Relaxed structures from a DFT study of one Na atom on free-standing pristine monolayer 1T-HfSe2

They can include metastable forms and reference structures, such as a clean host or a free molecule. Learned potentials proposed many of the starting structures, and made any amorphous part.

A slab (Hf16NaSe32, net moment 1 μB), relaxed in r2SCAN+rVV10:
49
Lattice="15.019 0 0 -7.5095 13.0068 0 0 0 17" pbc="T T F"
Se 0.955 2.71 6.031
Se 8.433 2.718 6.05
Se 12.189 2.715 6.05
Se -0.937 5.96 6.046
Se -2.817 9.214 6.04
Se 4.702 9.198 6.033
Se 8.445 9.2 6.046
Se -4.684 12.479 6.036
Se 2.806 12.481 6.041
Se 6.574 12.468 6.039
Se 4.714 2.721 6.063
Se 6.573 5.944 6.053
Se 2.825 5.958 6.061
Se 10.318 5.958 6.062
Se 0.943 9.217 6.054
Se -0.937 12.478 6.062
Hf -0.937 1.66 7.546
Hf -6.551 11.364 7.542
Hf 4.663 11.37 7.542
Hf 2.848 1.649 7.592
Hf 6.568 1.625 7.642
Hf 10.279 1.651 7.594
Hf -2.821 4.889 7.605
Hf 0.939 4.893 7.609
Hf 4.686 4.875 7.634
Hf 8.449 4.882 7.639
Hf -4.688 8.126 7.607
Hf -0.946 8.131 7.601
Hf 2.806 8.125 7.607
Hf 6.563 8.079 7.592
Hf -2.811 11.384 7.605
Hf 0.922 11.375 7.607
Se 0.945 0.548 9.144
Se 6.569 10.29 9.148
Se 4.681 0.536 9.187
Se 8.452 0.537 9.174
Se 12.194 0.544 9.154
Se -0.944 3.78 9.153
Se 2.807 3.791 9.18
Se 6.564 3.795 9.186
Se 10.331 3.79 9.181
Se -2.818 7.046 9.166
Se 0.935 7.046 9.178
Se 4.69 7.054 9.172
Se 8.444 7.055 9.185
Se -4.711 10.305 9.151
Se -0.941 10.296 9.173
Se 2.824 10.305 9.151
Na 6.572 12.466 10.969

A slab (Hf16NaSe32, net moment 1 μB), relaxed in r2SCAN+rVV10:
49
Lattice="15.019 0 0 -7.5095 13.0068 0 0 0 17" pbc="T T F"
Se 0.937 2.749 6.046
Se 4.715 2.759 6.032
Se 12.177 2.759 6.032
Se -0.946 6.003 6.041
Se 2.819 6.003 6.041
Se 6.578 5.982 6.047
Se 10.314 5.982 6.046
Se 8.446 9.231 5.985
Se -2.824 9.267 6.042
Se 0.937 9.269 6.028
Se 4.697 9.267 6.043
Se -4.666 12.525 6.01
Se 6.539 12.525 6.011
Se 8.446 2.756 6.073
Se -0.926 12.528 6.051
Se 2.799 12.527 6.051
Hf -6.571 11.421 7.44
Hf -0.972 1.694 7.573
Hf 2.845 1.696 7.574
Hf 6.58 1.677 7.635
Hf 10.312 1.678 7.635
Hf -2.813 4.922 7.611
Hf 0.936 4.927 7.587
Hf 4.688 4.922 7.611
Hf 8.446 4.91 7.633
Hf -4.687 8.135 7.565
Hf 6.561 8.136 7.567
Hf -0.936 8.17 7.587
Hf 2.809 8.17 7.587
Hf -2.782 11.439 7.575
Hf 0.938 11.423 7.615
Hf 4.657 11.439 7.576
Se 0.937 0.572 9.126
Se 0.937 7.089 9.15
Se -4.711 10.349 9.114
Se 6.584 10.348 9.115
Se 4.676 0.577 9.159
Se 8.446 0.58 9.201
Se 12.216 0.578 9.159
Se -0.934 3.834 9.155
Se 2.807 3.834 9.155
Se 6.562 3.845 9.183
Se 10.33 3.845 9.184
Se -2.824 7.101 9.165
Se 4.697 7.101 9.166
Se 8.446 7.109 9.153
Se -0.952 10.339 9.155
Se 2.825 10.34 9.155
Na -6.572 11.432 11.015
